Relaxed structures from a DFT study of the Mo-terminated A15 Mo3Al(001) / 8.2 F atoms per nm² / AlMo2-terminated A15 Mo3Al(001) junction

They can include metastable forms and reference structures, such as a clean host or a free molecule. Learned potentials proposed many of the starting structures, and made any amorphous part.

The stack (Al25F6Mo75), relaxed in r2SCAN under constraints:
106
Lattice="6.9949 0 0 -3.4975 10.4924 0 0 0 36" pbc="T T F"
Al 0 0 6.5
Mo 4.372 0.874 6.5
Mo -0.874 2.623 6.5
Al 3.497 3.497 6.5
Mo 0.874 4.372 6.5
Mo 2.623 6.121 6.5
Al 0 6.995 6.5
Mo -2.623 7.869 6.5
Mo -0.874 9.618 6.5
Mo 1.749 1.749 7.737
Mo -1.749 5.246 7.737
Mo 1.749 8.744 7.737
Al 3.497 0 8.973
Mo 6.121 0.874 8.973
Mo 4.372 2.623 8.973
Al 0 3.497 8.973
Mo 2.623 4.372 8.973
Mo 0.874 6.121 8.973
Al 3.497 6.995 8.973
Mo -0.874 7.869 8.973
Mo -2.623 9.618 8.973
Mo 1.746 1.748 10.184
Mo 5.242 5.243 10.179
Mo 1.749 8.742 10.193
Al 6.99 0 11.431
Mo 4.378 0.869 11.443
Mo 6.114 2.615 11.436
Al 3.494 3.491 11.44
Mo 0.873 4.371 11.427
Mo 2.614 6.117 11.425
Al -0.004 6.995 11.425
Mo -2.619 7.879 11.433
Mo -0.869 9.622 11.439
Mo 1.748 1.761 12.743
Mo 5.244 5.243 12.69
Mo 1.753 8.728 12.741
Al -0.053 3.48 13.846
Al 3.511 6.98 13.824
Mo -2.588 9.607 13.835
Al 3.539 0.014 13.884
Mo 6.135 0.843 13.905
Mo 4.335 2.621 13.941
Mo 2.6 4.385 13.925
Mo 0.864 6.111 13.899
Mo -0.831 7.893 13.898
Mo 1.736 1.923 15.163
Mo -1.749 5.259 15.224
Mo 1.889 8.683 15.278
F 5.959 0.255 16.066
Al -2.486 7.829 16.066
F -1.789 10.435 16.134
Mo 0.664 4.287 16.202
Mo 2.614 6.092 16.205
Mo 5.834 2.427 16.259
Mo 0.061 7.126 16.545
Mo 3.586 3.737 16.651
Al -0.535 9.527 17.028
F 3.848 0.469 17.473
F 1.128 1.086 18.032
Mo -1.937 6.083 18.076
Al 1.593 2.785 18.276
Mo 2.708 7.419 18.425
Mo -1.011 3.679 18.509
Mo 0.97 5.432 18.52
F 2.89 9.591 18.632
Al 4.141 1.785 18.696
F -1.307 9.499 18.654
Mo -0.034 7.85 19.442
Mo 3.439 4.521 19.48
Mo -0.332 1.119 19.563
Mo 0.808 3.668 20.817
Mo -0.918 5.446 20.792
Mo 4.323 7.17 20.812
Mo 2.54 8.977 20.752
Al -1.776 9.812 20.765
Mo 2.571 1.935 20.945
Al 5.167 2.848 20.926
Al 1.735 6.316 20.872
Mo 4.306 0.239 20.996
Mo -0.057 1.062 21.992
Mo 3.437 4.577 22.016
Mo -0.056 8.066 21.956
Mo 2.557 0.18 23.327
Mo 4.308 1.939 23.34
Al 1.69 2.831 23.338
Mo -0.929 3.696 23.329
Mo 0.823 5.446 23.312
Al -1.793 6.326 23.3
Mo 2.572 7.192 23.304
Mo -2.673 8.944 23.286
Al 1.71 9.792 23.33
Mo -0.055 1.074 24.52
Mo 3.443 4.571 24.52
Mo -0.055 8.069 24.52
Mo 4.317 0.199 25.756
Mo 2.568 1.948 25.756
Al 5.191 2.822 25.756
Mo 0.82 3.697 25.756
Mo -0.929 5.446 25.756
Al 1.694 6.32 25.756
Mo 4.317 7.194 25.756
Mo 2.568 8.943 25.756
Al -1.803 9.817 25.756
Mo -0.055 1.074 26.993
Mo 3.443 4.571 26.993
Mo -0.055 8.069 26.993

The stack (Al25F6Mo75), relaxed in r2SCAN under constraints:
106
Lattice="6.9949 0 0 -3.4975 10.4924 0 0 0 36" pbc="T T F"
Al 0 0 6.5
Mo 4.372 0.874 6.5
Mo -0.874 2.623 6.5
Al 3.497 3.497 6.5
Mo 0.874 4.372 6.5
Mo 2.623 6.121 6.5
Al 0 6.995 6.5
Mo -2.623 7.869 6.5
Mo -0.874 9.618 6.5
Mo 1.749 1.749 7.737
Mo -1.749 5.246 7.737
Mo 1.749 8.744 7.737
Al 3.497 0 8.973
Mo 6.121 0.874 8.973
Mo 4.372 2.623 8.973
Al 0 3.497 8.973
Mo 2.623 4.372 8.973
Mo 0.874 6.121 8.973
Al 3.497 6.995 8.973
Mo -0.874 7.869 8.973
Mo -2.623 9.618 8.973
Mo 1.747 1.745 10.173
Mo -1.75 5.251 10.177
Mo 1.751 8.743 10.181
Al 6.993 -0.001 11.438
Mo 4.38 0.879 11.439
Mo 6.118 2.622 11.432
Al 3.508 3.494 11.417
Mo 0.875 4.366 11.442
Mo 2.618 6.116 11.434
Al 0.011 6.991 11.443
Mo -2.615 7.874 11.427
Mo -0.872 9.615 11.433
Mo 1.763 1.73 12.709
Mo -1.748 5.265 12.726
Mo 1.747 8.733 12.71
Mo 2.56 4.346 13.823
Al 3.459 6.994 13.841
Al 3.552 0.024 13.855
Mo 6.159 0.864 13.948
Mo 4.326 2.686 13.926
Al -0.028 3.438 13.872
Mo -0.865 7.878 13.911
Mo -2.601 9.617 13.924
Mo 0.829 6.07 13.997
Mo 1.752 1.652 15.114
Mo 5.103 5.302 15.135
Mo 1.748 8.736 15.232
F 4.672 3.267 16.09
Mo 4.647 1.112 16.226
Al 2.525 6.121 16.168
Mo -2.618 7.911 16.186
Mo -0.672 9.744 16.23
Al 0.581 4.302 16.259
Mo -0.091 7.013 16.606
Mo 3.439 10.299 16.648
F 0.105 2.877 17.226
F 2.077 4.669 17.164
F 2.57 2.463 17.675
F -0.259 5.132 17.736
Mo 1.888 8.121 18.064
Al 1.922 0.914 18.28
Mo 4.514 0.04 18.527
Mo 4.184 6.872 18.494
Mo -1.01 8.783 18.527
Al -0.629 1.948 18.637
F 4.178 4.723 18.642
Mo 3.823 2.686 19.537
Mo 0.07 6.335 19.535
Mo 3.543 9.741 19.496
Mo 2.695 0.087 20.814
Al 1.784 4.435 20.755
Mo 4.464 5.25 20.787
Mo 2.628 7.055 20.781
Mo 0.927 8.811 20.8
Al 5.328 0.939 20.909
Mo 0.952 1.821 20.881
Mo -0.789 3.541 20.933
Al -1.731 7.916 20.874
Mo 3.559 2.692 21.98
Mo 0.048 6.189 21.99
Mo 3.555 9.682 22.011
Mo 4.425 0.066 23.317
Al 1.804 0.93 23.32
Mo 6.185 1.818 23.321
Mo 0.939 3.573 23.306
Al 5.288 4.441 23.32
Mo 2.674 5.299 23.283
Mo 4.423 7.051 23.294
Al 1.803 7.926 23.295
Mo -0.821 8.803 23.308
Mo 3.551 2.682 24.513
Mo 0.054 6.179 24.513
Mo 3.551 9.677 24.513
Mo 2.677 0.059 25.749
Al 5.3 0.933 25.749
Mo 0.928 1.807 25.749
Mo -0.821 3.556 25.749
Al 1.802 4.43 25.749
Mo 4.425 5.305 25.749
Mo 2.677 7.053 25.749
Al -1.695 7.928 25.749
Mo 0.928 8.802 25.749
Mo 3.551 2.682 26.986
Mo 0.054 6.179 26.986
Mo 3.551 9.677 26.986

The stack (Al25F6Mo75), relaxed in r2SCAN under constraints:
106
Lattice="6.9949 0 0 -3.4975 10.4924 0 0 0 36" pbc="T T F"
Al 0 0 6.5
Mo 4.372 0.874 6.5
Mo -0.874 2.623 6.5
Al 3.497 3.497 6.5
Mo 0.874 4.372 6.5
Mo 2.623 6.121 6.5
Al 0 6.995 6.5
Mo -2.623 7.869 6.5
Mo -0.874 9.618 6.5
Mo 1.749 1.749 7.737
Mo -1.749 5.246 7.737
Mo 1.749 8.744 7.737
Al 3.497 0 8.973
Mo 6.121 0.874 8.973
Mo 4.372 2.623 8.973
Al 0 3.497 8.973
Mo 2.623 4.372 8.973
Mo 0.874 6.121 8.973
Al 3.497 6.995 8.973
Mo -0.874 7.869 8.973
Mo -2.623 9.618 8.973
Mo 1.752 1.751 10.172
Mo 5.244 5.248 10.191
Mo 1.751 8.741 10.178
Al 0.001 0.005 11.424
Mo 4.383 0.887 11.431
Mo -0.876 2.63 11.448
Al 3.502 3.51 11.443
Mo 2.608 6.112 11.435
Al -0.004 6.992 11.423
Mo -2.621 7.871 11.423
Mo -0.873 9.618 11.428
Mo 0.868 4.365 11.45
Mo 1.776 1.741 12.695
Mo -1.744 5.242 12.75
Mo 1.744 8.738 12.692
Al 3.557 0.017 13.842
Al 3.48 7.009 13.817
Mo 6.165 0.868 13.918
Mo 4.359 2.67 13.914
Al 0.02 3.446 13.921
Mo 2.565 4.368 13.943
Mo 0.82 6.126 13.903
Mo -0.878 7.889 13.895
Mo -2.605 9.615 13.903
Mo 1.774 1.604 15.103
Mo 5.06 5.304 15.224
Mo 1.734 8.714 15.236
F 4.684 3.209 16.032
Al 2.544 6.122 16.066
Mo 4.599 1.063 16.231
Mo -2.62 7.919 16.208
Mo -0.697 9.702 16.201
Mo 0.019 6.941 16.583
Mo 3.374 10.253 16.595
Al 1.113 3.915 16.657
F -0.481 4.839 16.779
F 2.391 2.711 17.023
F -0.03 2.636 17.268
Mo 1.982 7.883 18.057
Al 1.974 0.675 18.328
F 1.326 4.513 18.323
Mo 4.265 6.563 18.424
Mo -0.881 8.478 18.484
Mo 1.036 10.337 18.495
F 4.15 4.383 18.575
Al 6.43 1.692 18.689
Mo 0.135 6 19.449
Mo 3.619 9.437 19.447
Mo 3.881 2.371 19.509
Mo 4.538 4.978 20.733
Mo 1.046 1.54 20.831
Al 1.879 4.122 20.762
Mo 2.74 6.772 20.774
Al -1.649 7.616 20.836
Mo 1.005 8.508 20.754
Mo -0.723 10.256 20.806
Al 5.41 0.623 20.891
Mo -0.731 3.246 20.929
Mo 0.149 5.883 21.92
Mo 3.638 2.389 21.951
Mo 3.642 9.379 21.97
Al 1.882 0.637 23.286
Mo 6.265 1.523 23.294
Mo 1.02 3.279 23.282
Al 5.371 4.156 23.289
Mo 2.76 5.006 23.251
Mo 4.509 6.755 23.266
Al 1.881 7.628 23.264
Mo -0.739 8.507 23.272
Mo 1.011 10.258 23.286
Mo 3.638 2.384 24.478
Mo 0.141 5.881 24.478
Mo 3.638 9.378 24.478
Al 5.387 0.635 25.715
Mo 1.015 1.509 25.715
Mo -0.733 3.258 25.715
Al 1.89 4.132 25.715
Mo 4.513 5.007 25.715
Mo 2.764 6.755 25.715
Al -1.608 7.63 25.715
Mo 1.015 8.504 25.715
Mo -0.733 10.253 25.715
Mo 3.638 2.384 26.951
Mo 0.141 5.881 26.951
Mo 3.638 9.378 26.951

The stack (Al26F6Mo78), relaxed in r2SCAN under constraints:
110
Lattice="6.9949 0 0 -3.4975 10.4924 0 0 0 36" pbc="T T F"
Al 0 0 6.5
Mo 4.372 0.874 6.5
Mo -0.874 2.623 6.5
Al 3.497 3.497 6.5
Mo 0.874 4.372 6.5
Mo 2.623 6.121 6.5
Al 0 6.995 6.5
Mo -2.623 7.869 6.5
Mo -0.874 9.618 6.5
Mo 1.749 1.749 7.737
Mo -1.749 5.246 7.737
Mo 1.749 8.744 7.737
Al 3.497 0 8.973
Mo 6.121 0.874 8.973
Mo 4.372 2.623 8.973
Al 0 3.497 8.973
Mo 2.623 4.372 8.973
Mo 0.874 6.121 8.973
Al 3.497 6.995 8.973
Mo -0.874 7.869 8.973
Mo -2.623 9.618 8.973
Mo 1.762 1.756 10.222
Mo 5.244 5.247 10.188
Mo 1.742 8.742 10.188
Mo 4.385 0.876 11.442
Al 3.476 3.498 11.432
Al 0.003 6.998 11.439
Mo -0.859 9.609 11.434
Al -3.469 10.489 11.396
Mo -0.878 2.633 11.453
Mo 0.872 4.381 11.455
Mo 2.623 6.131 11.45
Mo -2.62 7.874 11.46
Mo -1.745 5.247 12.659
Mo 1.773 8.761 12.678
Mo 1.717 1.724 12.767
Mo 6.094 0.843 13.774
Mo 4.381 2.664 13.827
Al 0.001 3.533 13.911
Mo 2.634 4.368 13.933
Mo 0.864 6.136 13.925
Al 3.487 7.006 13.933
Mo -0.866 7.891 13.913
Mo -2.637 9.612 13.914
Al -0.016 10.454 13.864
Mo 5.214 5.331 15.119
Mo 1.769 8.66 15.189
Al 1.807 2.019 15.427
F 5.392 1.677 15.683
F 3.066 1.147 16.301
Mo 0.78 4.568 16.34
F 0.606 0.974 16.36
Mo 2.657 6.097 16.382
Al -0.072 7.015 16.42
Mo -2.495 8.065 16.436
Mo -0.404 9.616 16.529
Al 5.962 0.286 16.72
F 1.783 2.879 17.1
F 4.118 3.152 17.354
F -0.497 3.066 17.514
Mo 5.259 4.919 17.461
Mo 1.985 8.256 17.74
Mo 0.354 6.141 18.903
Al 3.798 2.659 19.03
Mo -2.335 7.087 19.033
Mo -0.53 8.791 18.966
Al -3.111 9.732 18.991
Mo 1.2 3.597 19.098
Mo 4.74 0.076 19.195
Mo 2.887 5.374 19.173
Mo 6.373 1.791 19.282
Mo 2.073 0.945 20.231
Mo -1.439 4.479 20.248
Mo 2.082 7.97 20.281
Mo 4.712 1.842 21.547
Mo 2.956 3.587 21.508
Mo 1.18 5.349 21.543
Mo -0.552 7.086 21.504
Mo -2.314 8.827 21.51
Al 0.302 9.701 21.546
Mo 6.447 0.069 21.58
Al 0.343 2.728 21.568
Al 3.823 6.219 21.555
Mo 2.067 0.963 22.701
Mo -1.43 4.469 22.718
Mo 2.055 7.953 22.737
Mo 4.69 0.084 24.021
Mo -0.553 1.834 24.015
Al 3.818 2.707 24.01
Mo 1.204 3.582 24.016
Mo 2.953 5.323 24.013
Al 0.319 6.206 24.02
Mo -2.303 7.084 24.012
Mo -0.557 8.83 24.01
Al -3.171 9.701 24.02
Mo 2.071 0.959 25.224
Mo -1.426 4.456 25.224
Mo 2.071 7.954 25.224
Mo 6.443 0.085 26.461
Mo 4.694 1.833 26.461
Al 0.322 2.708 26.461
Mo 2.945 3.582 26.461
Mo 1.197 5.331 26.461
Al 3.82 6.205 26.461
Mo -0.552 7.079 26.461
Mo -2.301 8.828 26.461
Al 0.322 9.703 26.461
Mo 2.071 0.959 27.697
Mo -1.426 4.456 27.697
Mo 2.071 7.954 27.697

The stack (Al25F6Mo75), relaxed in r2SCAN under constraints:
106
Lattice="6.9949 0 0 -3.4975 10.4924 0 0 0 36" pbc="T T F"
Al 0 0 6.5
Mo 4.372 0.874 6.5
Mo -0.874 2.623 6.5
Al 3.497 3.497 6.5
Mo 0.874 4.372 6.5
Mo 2.623 6.121 6.5
Al 0 6.995 6.5
Mo -2.623 7.869 6.5
Mo -0.874 9.618 6.5
Mo 1.749 1.749 7.737
Mo -1.749 5.246 7.737
Mo 1.749 8.744 7.737
Al 3.497 0 8.973
Mo 6.121 0.874 8.973
Mo 4.372 2.623 8.973
Al 0 3.497 8.973
Mo 2.623 4.372 8.973
Mo 0.874 6.121 8.973
Al 3.497 6.995 8.973
Mo -0.874 7.869 8.973
Mo -2.623 9.618 8.973
Mo 1.749 1.747 10.191
Mo -1.746 5.248 10.203
Mo 1.75 8.746 10.183
Al 0.013 0.004 11.429
Mo 4.375 0.876 11.438
Al 3.515 3.481 11.405
Mo 0.875 4.357 11.416
Mo 2.622 6.11 11.42
Al 0.007 6.994 11.428
Mo -2.615 7.869 11.427
Mo -0.873 9.614 11.428
Mo -0.873 2.62 11.46
Mo 1.742 8.76 12.699
Mo 1.744 1.747 12.782
Mo -1.73 5.256 12.755
Mo 2.627 4.408 13.746
Al 3.47 7.021 13.82
Al 3.518 0.006 13.852
Mo 6.122 0.824 13.897
Mo 4.329 2.635 13.902
Al 0.004 3.514 13.877
Mo 0.853 6.092 13.88
Mo -0.875 7.872 13.916
Mo -2.624 9.602 13.932
Mo 1.696 8.696 15.25
Mo 1.807 1.644 15.278
Mo 5.05 5.363 15.32
F 0.106 3.14 15.683
F 4.633 3.262 16.016
Al 2.435 6.058 16.048
Mo 4.324 7.856 16.214
Mo -0.734 9.682 16.196
Mo 4.571 1.082 16.255
Mo -0.097 6.768 16.556
Mo 3.34 10.248 16.637
F 2.083 3.209 16.892
Al 0.646 4.277 17.07
F -0.567 3.307 17.929
Mo 1.858 7.88 18.026
Al 1.817 0.708 18.288
Mo 4.218 6.522 18.402
Mo -1.037 8.53 18.487
Mo 0.906 10.344 18.487
Al 6.334 1.647 18.617
F 4.004 4.336 18.626
F 1.358 4.491 18.806
Mo -0.061 6.108 19.398
Mo 3.468 9.395 19.432
Mo 3.707 2.34 19.508
Al 1.695 4.141 20.686
Mo 4.375 4.998 20.742
Mo 2.592 6.811 20.783
Al -1.811 7.642 20.834
Mo 0.845 8.522 20.755
Mo -0.886 10.27 20.798
Al 5.26 0.632 20.872
Mo 0.876 1.547 20.85
Mo -0.903 3.236 20.965
Mo 3.459 2.401 21.939
Mo -0.019 5.898 21.909
Mo 3.472 9.381 21.97
Mo 2.587 5.016 23.229
Al 1.713 0.644 23.285
Mo 6.091 1.533 23.29
Mo 0.851 3.289 23.262
Al 5.199 4.171 23.291
Mo 4.336 6.771 23.265
Al 1.707 7.637 23.261
Mo -0.908 8.519 23.268
Mo 0.841 10.268 23.278
Mo 3.467 2.394 24.471
Mo -0.03 5.891 24.471
Mo 3.467 9.388 24.471
Al 5.216 0.645 25.707
Mo 0.844 1.519 25.707
Mo -0.904 3.268 25.707
Al 1.719 4.142 25.707
Mo 4.342 5.017 25.707
Mo 2.593 6.765 25.707
Al -1.779 7.64 25.707
Mo 0.844 8.514 25.707
Mo -0.904 10.263 25.707
Mo 3.467 2.394 26.944
Mo -0.03 5.891 26.944
Mo 3.467 9.388 26.944

The stack (Al26F6Mo78), relaxed in r2SCAN under constraints:
110
Lattice="6.9949 0 0 -3.4975 10.4924 0 0 0 36" pbc="T T F"
Al 0 0 6.5
Mo 4.372 0.874 6.5
Mo -0.874 2.623 6.5
Al 3.497 3.497 6.5
Mo 0.874 4.372 6.5
Mo 2.623 6.121 6.5
Al 0 6.995 6.5
Mo -2.623 7.869 6.5
Mo -0.874 9.618 6.5
Mo 1.749 1.749 7.737
Mo -1.749 5.246 7.737
Mo 1.749 8.744 7.737
Al 3.497 0 8.973
Mo 6.121 0.874 8.973
Mo 4.372 2.623 8.973
Al 0 3.497 8.973
Mo 2.623 4.372 8.973
Mo 0.874 6.121 8.973
Al 3.497 6.995 8.973
Mo -0.874 7.869 8.973
Mo -2.623 9.618 8.973
Mo 1.748 1.75 10.219
Mo -1.744 5.249 10.195
Mo 1.739 8.737 10.184
Mo 4.383 0.869 11.435
Mo 6.112 2.625 11.43
Al 3.481 3.491 11.414
Mo 0.871 4.38 11.431
Mo -0.868 9.603 11.429
Al -3.471 10.485 11.398
Mo 2.621 6.122 11.461
Al 0.001 6.991 11.48
Mo -2.619 7.861 11.469
Mo 5.23 5.259 12.683
Mo 1.768 8.739 12.672
Mo 1.734 1.745 12.767
Mo 6.077 0.849 13.773
Mo 4.384 2.665 13.82
Al -0.027 3.538 13.833
Al -0.006 10.445 13.828
Mo 2.667 4.406 13.856
Mo -2.677 9.594 13.898
Mo 0.867 6.091 13.998
Al 3.489 6.991 13.954
Mo -0.867 7.905 14.023
Mo 5.162 5.321 15.203
Mo 1.751 8.625 15.153
Al 1.747 1.673 15.319
F 5.399 1.608 15.712
F 1.836 3.169 16.306
F 2.993 0.932 16.379
Al 0.586 4.502 16.38
Mo -2.645 8.095 16.411
Mo 2.698 6.166 16.492
F 0.613 1.071 16.574
Mo -0.235 7.008 16.614
Al -0.331 9.659 16.617
Al 6.034 0.201 16.678
F 4.151 2.94 17.327
F -0.255 3.158 17.468
Mo 5.104 4.8 17.673
Mo 1.87 8.302 17.784
Mo 0.224 6.136 18.948
Al 3.593 2.662 19.007
Mo -3.23 9.755 19.006
Mo 4.532 7.034 19.064
Mo -0.718 8.769 19.129
Mo 2.762 5.321 19.21
Mo 4.624 0.041 19.255
Mo 6.261 1.827 19.3
Mo 1.068 3.593 19.38
Mo 1.89 0.92 20.259
Mo 5.38 4.446 20.326
Mo 1.914 7.949 20.34
Mo 6.276 0.059 21.642
Mo 4.532 1.822 21.595
Mo 2.791 3.562 21.612
Mo 1.026 5.313 21.639
Al 3.659 6.2 21.603
Mo -0.709 7.058 21.562
Mo -2.484 8.81 21.57
Al 0.139 9.681 21.622
Al 0.151 2.684 21.681
Mo 1.905 0.937 22.773
Mo 5.395 4.454 22.797
Mo 1.901 7.944 22.803
Mo 4.525 0.069 24.089
Mo 6.271 1.819 24.104
Al 3.655 2.688 24.086
Mo 1.041 3.566 24.096
Mo 2.789 5.314 24.091
Al 0.155 6.194 24.096
Mo 4.529 7.067 24.083
Mo -0.719 8.809 24.087
Al 3.662 9.687 24.094
Mo 1.907 0.943 25.299
Mo 5.405 4.441 25.299
Mo 1.907 7.938 25.299
Mo 6.279 0.069 26.536
Mo 4.531 1.818 26.536
Al 0.159 2.692 26.536
Mo 2.782 3.566 26.536
Mo 1.033 5.315 26.536
Al 3.656 6.19 26.536
Mo -0.716 7.064 26.536
Mo -2.464 8.813 26.536
Al 0.159 9.687 26.536
Mo 1.907 0.943 27.772
Mo 5.405 4.441 27.772
Mo 1.907 7.938 27.772

The stack (Al26F6Mo78), relaxed in r2SCAN under constraints:
110
Lattice="6.9949 0 0 -3.4975 10.4924 0 0 0 36" pbc="T T F"
Al 0 0 6.5
Mo 4.372 0.874 6.5
Mo -0.874 2.623 6.5
Al 3.497 3.497 6.5
Mo 0.874 4.372 6.5
Mo 2.623 6.121 6.5
Al 0 6.995 6.5
Mo -2.623 7.869 6.5
Mo -0.874 9.618 6.5
Mo 1.749 1.749 7.737
Mo -1.749 5.246 7.737
Mo 1.749 8.744 7.737
Al 3.497 0 8.973
Mo 6.121 0.874 8.973
Mo 4.372 2.623 8.973
Al 0 3.497 8.973
Mo 2.623 4.372 8.973
Mo 0.874 6.121 8.973
Al 3.497 6.995 8.973
Mo -0.874 7.869 8.973
Mo -2.623 9.618 8.973
Mo 1.754 1.751 10.177
Mo -1.748 5.247 10.189
Mo 1.747 8.747 10.235
Al 6.98 0.006 11.408
Mo 4.363 0.887 11.421
Mo 0.885 4.372 11.444
Mo 2.637 6.114 11.441
Al 0.018 6.985 11.432
Mo -2.617 7.862 11.446
Mo -0.879 9.619 11.42
Mo -0.872 2.626 11.456
Al 3.5 3.493 11.452
Mo 1.729 1.751 12.673
Mo -1.743 5.23 12.691
Mo 1.752 8.764 12.715
Al 3.452 0.042 13.823
Mo -0.896 7.862 13.819
Mo -2.591 9.639 13.799
Mo 6.16 0.924 13.873
Al 0.013 3.522 13.902
Mo 2.653 4.37 13.943
Mo 0.905 6.139 13.931
Al 3.511 6.932 13.896
Mo 4.385 2.597 13.982
Mo 1.749 1.91 15.165
Mo -1.653 5.215 15.17
F 2.589 9.371 15.158
Al 1.185 8.215 15.656
F -1.953 8.832 15.805
Mo -0.752 2.488 16.341
Mo 0.852 4.487 16.37
Al 3.983 0.997 16.49
Mo 2.922 5.925 16.476
F 0.642 9.72 16.485
Mo 3.775 3.578 16.586
Al -2.162 10.356 16.72
F 2.201 7.857 17.094
F -0.204 7.631 17.163
F 3.291 9.84 17.451
Mo -1.656 6.028 17.655
Mo 1.746 2.387 17.763
Mo -0.169 0.978 18.936
Mo -0.934 3.658 18.932
Al -0.043 8.028 18.994
Mo 4.308 1.895 19.092
Al 3.449 4.513 19.051
Mo 0.894 5.292 19.056
Mo 2.619 7.095 19.121
Mo 2.543 0.135 19.248
Mo -2.663 8.879 19.235
Mo -1.764 6.266 20.205
Mo 1.689 9.746 20.227
Mo 1.677 2.739 20.286
Mo 0.831 0.114 21.546
Mo 6.094 1.875 21.513
Mo 4.326 3.624 21.52
Al -0.064 4.497 21.501
Mo 2.587 5.356 21.547
Mo 0.825 7.1 21.503
Al 3.461 1.008 21.587
Al 3.443 7.97 21.568
Mo -0.919 8.837 21.564
Mo 1.691 2.748 22.734
Mo -1.784 6.231 22.715
Mo 1.709 9.733 22.697
Mo 2.58 0.114 24.024
Al -0.053 0.993 24.017
Mo 4.323 1.877 24.02
Mo -0.923 3.623 24.003
Al 3.451 4.494 24.017
Mo 0.821 5.364 24.006
Mo 2.569 7.115 24.013
Al -0.041 7.984 24.011
Mo -2.668 8.862 24.023
Mo 1.699 2.744 25.223
Mo -1.798 6.242 25.223
Mo 1.699 9.739 25.223
Mo 0.825 0.121 26.459
Al 3.448 0.995 26.459
Mo 6.071 1.87 26.459
Mo 4.322 3.618 26.459
Al -0.05 4.493 26.459
Mo 2.573 5.367 26.459
Mo 0.825 7.116 26.459
Al 3.448 7.99 26.459
Mo -0.924 8.865 26.459
Mo 1.699 2.744 27.696
Mo -1.798 6.242 27.696
Mo 1.699 9.739 27.696

The stack (Al27F6Mo81), relaxed in r2SCAN under constraints:
114
Lattice="6.9949 0 0 -3.4975 10.4924 0 0 0 36" pbc="T T F"
Al 0 0 6.5
Mo 4.372 0.874 6.5
Mo -0.874 2.623 6.5
Al 3.497 3.497 6.5
Mo 0.874 4.372 6.5
Mo 2.623 6.121 6.5
Al 0 6.995 6.5
Mo -2.623 7.869 6.5
Mo -0.874 9.618 6.5
Mo 1.749 1.749 7.737
Mo -1.749 5.246 7.737
Mo 1.749 8.744 7.737
Al 3.497 0 8.973
Mo 6.121 0.874 8.973
Mo 4.372 2.623 8.973
Al 0 3.497 8.973
Mo 2.623 4.372 8.973
Mo 0.874 6.121 8.973
Al 3.497 6.995 8.973
Mo -0.874 7.869 8.973
Mo -2.623 9.618 8.973
Mo 1.74 1.737 10.185
Mo 5.242 5.246 10.223
Mo 1.756 8.742 10.199
Mo 4.388 0.889 11.404
Mo -0.861 2.633 11.445
Al 3.505 3.503 11.386
Al 0.016 6.98 11.416
Mo -0.874 9.602 11.426
Al 3.5 10.48 11.433
Mo 0.856 4.366 11.452
Mo 2.638 6.109 11.479
Mo 4.365 7.849 11.455
Mo 1.686 1.796 12.685
Mo -1.618 5.165 12.748
Mo 1.766 8.728 12.721
Mo 2.485 4.236 13.74
Al 3.498 0.057 13.777
Mo 4.309 2.625 13.783
Mo 0.863 6.06 13.826
Mo -0.808 7.98 13.795
Mo 6.136 0.888 13.894
Mo -2.63 9.637 13.908
Al 3.446 6.996 14.038
Al -0.083 3.46 14.275
F -1.964 6.329 14.665
Mo 1.911 1.624 15.217
Mo 1.614 9.053 15.239
F 2.896 6.69 15.765
F 0.26 6.248 15.935
Mo 4.585 1.18 16.028
Mo -1.058 9.509 16.045
F -0.349 3.953 16.169
F 4.491 4.896 16.697
F 2.076 4.483 16.813
Mo 0.035 0.099 17.003
Al 3.496 3.459 17.199
Al -0.059 7.251 17.362
Mo 2.954 8.066 17.417
Mo 0.724 2.59 17.567
Mo 2.64 0.995 17.81
Al -1.113 4.562 17.779
Mo 1 9.642 17.795
Mo 5.273 1.851 18.67
Mo -1.752 8.917 18.659
Mo 1.587 5.368 18.777
Mo 2.605 2.731 19.945
Mo -0.851 6.204 19.892
Al 3.531 7.032 19.869
Mo 0.937 7.918 19.938
Mo 0.863 0.963 19.973
Al 0 3.568 19.993
Mo 2.677 9.69 19.978
Al 3.516 0.068 20.104
Mo 4.377 4.425 20.058
Mo 5.269 1.826 21.196
Mo 1.762 5.322 21.181
Mo -1.75 8.795 21.18
Mo 4.372 6.192 22.437
Al 0.005 7.058 22.416
Mo 2.644 7.922 22.426
Al 0.015 0.065 22.452
Mo 2.63 0.949 22.471
Mo 0.874 2.697 22.455
Al 3.499 3.555 22.466
Mo -0.874 4.446 22.451
Mo 0.898 9.671 22.462
Mo -1.728 8.81 23.648
Mo 5.257 1.816 23.657
Mo 1.756 5.319 23.659
Al 3.512 0.066 24.943
Mo 0.889 0.944 24.931
Mo 2.637 2.69 24.939
Al 0.015 3.568 24.937
Mo 4.387 4.441 24.929
Mo -0.858 6.192 24.926
Al 3.512 7.063 24.93
Mo 0.888 7.934 24.923
Mo 2.639 9.683 24.928
Mo 5.26 1.817 26.144
Mo 1.763 5.315 26.144
Mo -1.735 8.812 26.144
Al 0.014 0.069 27.38
Mo 2.637 0.943 27.38
Mo 0.889 2.692 27.38
Al 3.512 3.566 27.38
Mo -0.86 4.44 27.38
Mo 4.386 6.189 27.38
Al 0.014 7.064 27.38
Mo 2.637 7.938 27.38
Mo 0.889 9.687 27.38
Mo 5.26 1.817 28.617
Mo 1.763 5.315 28.617
Mo -1.735 8.812 28.617
